Relaxed structures: F-43m InP(110) on Cmcm InBr(010)

5 cells of InP(110) on 6 of InBr(010), with [1-1-1] along [20-1]; the film is strained by +2.8% and −2.6% in the plane and −0.5% along its normal. The learned potential PET-MAD placed the film on the substrate, for up to three pairs of terminations. DFT then relaxed up to 6 Å on each side of the interface, with the rest of the substrate held and the rest of the film rigid, and the same atoms of each slab alone.

The interface (48 Br, 103 In and 55 P atoms), relaxed in r2SCAN+rVV10:
206
Lattice="8.9983 4.5398 0 -8.9983 9.0797 0 0 0 60.48" pbc="T T F"
In 0.002 3.402 7.379
In 4.501 3.402 7.379
In -4.498 7.942 7.379
In 0.002 7.942 7.379
In 4.501 7.942 7.379
In 0.002 12.482 7.379
Br 2.249 1.142 7.967
Br -2.25 5.682 7.967
Br 2.249 5.682 7.967
Br 6.748 5.682 7.967
Br -2.25 10.221 7.967
Br 2.249 10.221 7.967
Br 0 3.412 10.37
Br 4.5 3.412 10.37
Br -4.499 7.952 10.37
Br 0 7.952 10.37
Br 4.499 7.952 10.37
Br 0 12.492 10.37
In 2.25 1.138 10.95
In -2.249 5.678 10.95
In 2.25 5.678 10.95
In 6.75 5.678 10.95
In -2.249 10.218 10.95
In 2.25 10.218 10.95
In -2.25 3.405 13.522
In 2.25 3.405 13.522
In 6.749 3.405 13.522
In -6.749 7.945 13.522
In -2.25 7.945 13.522
In 2.25 7.945 13.522
Br 0 1.135 14.116
Br -4.499 5.675 14.116
Br 0 5.675 14.116
Br 4.499 5.675 14.116
Br -4.499 10.215 14.116
Br 0 10.215 14.116
Br -2.25 3.405 16.508
Br 2.25 3.405 16.508
Br 6.749 3.405 16.508
Br -6.749 7.945 16.508
Br -2.25 7.945 16.508
Br 2.25 7.945 16.508
In 0 1.135 17.101
In -4.499 5.675 17.101
In 0 5.675 17.101
In 4.499 5.675 17.101
In -4.499 10.215 17.101
In 0 10.215 17.101
In 0 3.405 19.63
In 4.499 3.405 19.63
In -4.499 7.945 19.63
In 0 7.945 19.63
In 4.499 7.945 19.63
In 0 12.485 19.63
Br 2.25 1.135 20.224
Br -2.25 5.675 20.224
Br 2.25 5.675 20.224
Br 6.749 5.675 20.224
Br -2.25 10.215 20.224
Br 2.25 10.215 20.224
Br 0 3.405 22.615
Br 4.499 3.405 22.615
Br -4.499 7.945 22.615
Br 0 7.945 22.615
Br 4.499 7.945 22.615
Br 0 12.485 22.615
In 2.25 1.135 23.209
In -2.25 5.675 23.209
In 2.25 5.675 23.209
In 6.749 5.675 23.209
In -2.25 10.215 23.209
In 2.25 10.215 23.209
In -1.908 3.417 25.73
In -2.283 7.955 25.687
In 2.178 7.955 25.761
In -6.701 8.052 25.778
In 2.408 3.245 25.924
Br -0.098 10.313 25.921
Br 0.083 5.625 26.233
Br 0.044 1.217 26.337
Br -4.346 10.132 26.421
Br -4.565 5.741 26.772
In -2.171 12.348 26.892
Br 3.93 5.939 27.367
Br -2.183 7.937 28.692
Br -2.207 3.917 28.769
Br -6.866 7.954 28.794
Br 1.743 8.686 28.82
Br 2.423 2.895 28.933
In -0.501 10.647 29.138
In -5.175 5.94 29.435
In 2.308 5.664 29.511
In -0.54 6.052 29.769
Br 7.216 4.574 30.244
In -1.247 2.642 30.944
In -4.847 10.398 30.948
P -0.065 10.184 31.906
In -4.05 5.421 32.117
In 3.374 6.116 32.05
P -1.801 6.603 32.059
P 5.505 7.477 32.232
In -2.362 9.124 32.194
P -7.1 9.337 32.153
P 3.564 3.572 32.267
In -0.318 12.64 32.372
In 1.19 2.669 32.464
P 1.842 6.961 34.042
In 1.264 9.47 34.057
In -0.5 5.943 34.193
P -5.459 6.107 34.151
In 4.901 3.103 34.343
P 7.163 4.313 34.283
In -5.918 8.623 34.273
In 6.646 6.821 34.41
P -3.61 9.689 34.354
P -0.108 3.449 34.475
In -4.138 5.455 36.279
In 3.015 6.356 36.265
P -1.824 6.545 36.309
P 0.033 10.154 36.256
In -0.507 12.655 36.341
In 1.339 2.691 36.398
P 3.574 3.868 36.369
P 5.28 7.488 36.41
In -2.243 9.037 36.384
P -7.24 9.266 36.354
In 4.89 3.151 38.407
P -0.035 3.376 38.407
P 7.163 4.284 38.407
In -0.508 5.875 38.407
P -5.434 6.1 38.407
In 6.69 6.783 38.407
P 1.764 7.008 38.407
In -5.907 8.599 38.407
In 1.291 9.507 38.407
P -3.635 9.732 38.407
In 1.291 2.697 40.478
P 3.564 3.83 40.477
In -4.108 5.421 40.478
In 3.091 6.329 40.478
P -1.835 6.554 40.477
P 5.364 7.462 40.477
In -2.308 9.053 40.478
P -7.234 9.277 40.477
P -0.035 10.185 40.477
In -0.508 12.685 40.478
In 4.89 3.151 42.548
P -0.035 3.376 42.548
P 7.163 4.284 42.548
In -0.508 5.875 42.548
P -5.434 6.1 42.548
In 6.69 6.783 42.548
P 1.764 7.008 42.548
In -5.907 8.599 42.548
In 1.291 9.507 42.548
P -3.635 9.732 42.548
In 1.291 2.697 44.619
P 3.564 3.83 44.618
In -4.108 5.421 44.619
In 3.091 6.329 44.619
P -1.835 6.554 44.618
P 5.364 7.462 44.618
In -2.308 9.053 44.619
P -7.234 9.277 44.618
P -0.035 10.185 44.618
In -0.508 12.685 44.619
In 4.89 3.151 46.689
P -0.035 3.376 46.688
P 7.163 4.284 46.688
In -0.508 5.875 46.689
P -5.434 6.1 46.688
In 6.69 6.783 46.689
P 1.764 7.008 46.688
In -5.907 8.599 46.689
In 1.291 9.507 46.689
P -3.635 9.732 46.688
In 1.315 2.69 48.72
In -4.084 5.414 48.72
In 3.115 6.322 48.72
In -2.284 9.046 48.72
In -0.485 12.678 48.72
P 3.598 3.817 48.781
P -1.801 6.54 48.781
P 5.398 7.448 48.781
P -7.2 9.264 48.781
P -0.001 10.172 48.781
P -0.026 3.375 50.808
P 7.172 4.283 50.808
P -5.425 6.099 50.808
P 1.773 7.007 50.808
P -3.626 9.73 50.808
In 4.906 3.151 50.91
In -0.493 5.875 50.91
In 6.706 6.783 50.91
In -5.892 8.598 50.91
In 1.307 9.507 50.91
In 1.673 2.505 52.428
In -3.726 5.229 52.428
In 3.473 6.137 52.428
In -1.926 8.861 52.428
In -0.127 12.492 52.428
P 3.718 3.754 53.108
P -1.681 6.479 53.108
P 5.517 7.386 53.108
P -7.08 9.202 53.108
P 0.118 10.11 53.108

The strained slab of F-43m InP(110) alone (55 In and 55 P atoms), relaxed in r2SCAN+rVV10:
110
Lattice="8.9983 4.5398 0 -8.9983 9.0797 0 0 0 34.56" pbc="T T F"
P 3.715 3.747 6.707
P -1.684 6.471 6.707
P 5.514 7.379 6.707
P -7.083 9.195 6.707
P 0.115 10.103 6.707
In 1.666 2.501 7.391
In -3.732 5.225 7.391
In 3.466 6.133 7.391
In -1.933 8.856 7.391
In -0.133 12.489 7.391
In 4.889 3.148 8.906
In -0.509 5.872 8.906
In 6.689 6.78 8.906
In -5.909 8.596 8.905
In 1.29 9.504 8.906
P -0.038 3.373 9.021
P 7.16 4.28 9.021
P -5.437 6.097 9.021
P 1.761 7.005 9.021
P -3.638 9.728 9.021
P 3.587 3.813 11.043
P -1.812 6.537 11.043
P 5.387 7.445 11.043
P -7.211 9.261 11.043
P -0.013 10.169 11.043
In 1.306 2.685 11.1
In -4.093 5.409 11.1
In 3.106 6.317 11.1
In -2.293 9.04 11.1
In -0.494 12.672 11.1
In 4.885 3.147 13.139
P -0.041 3.372 13.139
P 7.158 4.28 13.139
In -0.514 5.871 13.139
P -5.439 6.096 13.139
In 6.685 6.779 13.139
P 1.759 7.004 13.139
In -5.913 8.595 13.139
In 1.286 9.503 13.139
P -3.64 9.727 13.139
In 1.286 2.693 15.21
P 3.559 3.826 15.209
In -4.113 5.417 15.21
In 3.086 6.325 15.21
P -1.84 6.55 15.209
P 5.358 7.458 15.209
In -2.313 9.049 15.21
P -7.239 9.274 15.209
P -0.04 10.181 15.209
In -0.514 12.681 15.21
In 4.885 3.147 17.28
P -0.041 3.372 17.28
P 7.158 4.28 17.28
In -0.514 5.871 17.28
P -5.439 6.096 17.28
In 6.685 6.779 17.28
P 1.759 7.004 17.28
In -5.913 8.595 17.28
In 1.286 9.503 17.28
P -3.64 9.727 17.28
P 3.559 3.826 19.35
P -1.84 6.55 19.35
P 5.358 7.458 19.35
P -7.239 9.274 19.35
P -0.04 10.181 19.35
In 1.286 2.693 19.35
In -4.113 5.417 19.35
In 3.086 6.325 19.35
In -2.313 9.049 19.35
In -0.514 12.681 19.35
In 4.885 3.147 21.421
P -0.041 3.372 21.42
P 7.158 4.28 21.42
In -0.514 5.871 21.421
P -5.439 6.096 21.42
In 6.685 6.779 21.421
P 1.759 7.004 21.42
In -5.913 8.595 21.421
In 1.286 9.503 21.421
P -3.64 9.727 21.42
In 1.31 2.686 23.452
P 3.593 3.812 23.512
In -4.089 5.41 23.452
In 3.109 6.318 23.452
P -1.806 6.536 23.512
P 5.392 7.444 23.512
In -2.29 9.042 23.452
P -7.205 9.26 23.512
P -0.007 10.168 23.512
In -0.49 12.674 23.452
P -0.032 3.371 25.539
P 7.167 4.279 25.539
P -5.431 6.095 25.539
P 1.768 7.003 25.539
P -3.631 9.726 25.539
In 4.901 3.147 25.642
In -0.498 5.871 25.642
In 6.7 6.779 25.642
In -5.897 8.595 25.642
In 1.301 9.502 25.642
In 1.667 2.501 27.159
In -3.732 5.225 27.159
In 3.467 6.133 27.159
In -1.932 8.857 27.159
In -0.132 12.489 27.159
P 3.712 3.751 27.84
P -1.687 6.474 27.84
P 5.512 7.382 27.84
P -7.086 9.198 27.84
P 0.113 10.106 27.84
